Relaxed crystal structures

BaCuTeF (P21/m), relaxed in r2SCAN+rVV10:
{"group": "P2_1/m", "cell": {"a": 4.417, "b": 4.391, "c": 9.302, "beta": 91.59}, "sites": [["Ba", "2e", 0.2386, 0.25, 0.3429], ["Cu", "2e", 0.8061, 0.25, 0.0015], ["Te", "2e", 0.2797, 0.25, 0.8403], ["F", "2e", 0.7489, 0.25, 0.4999]]}
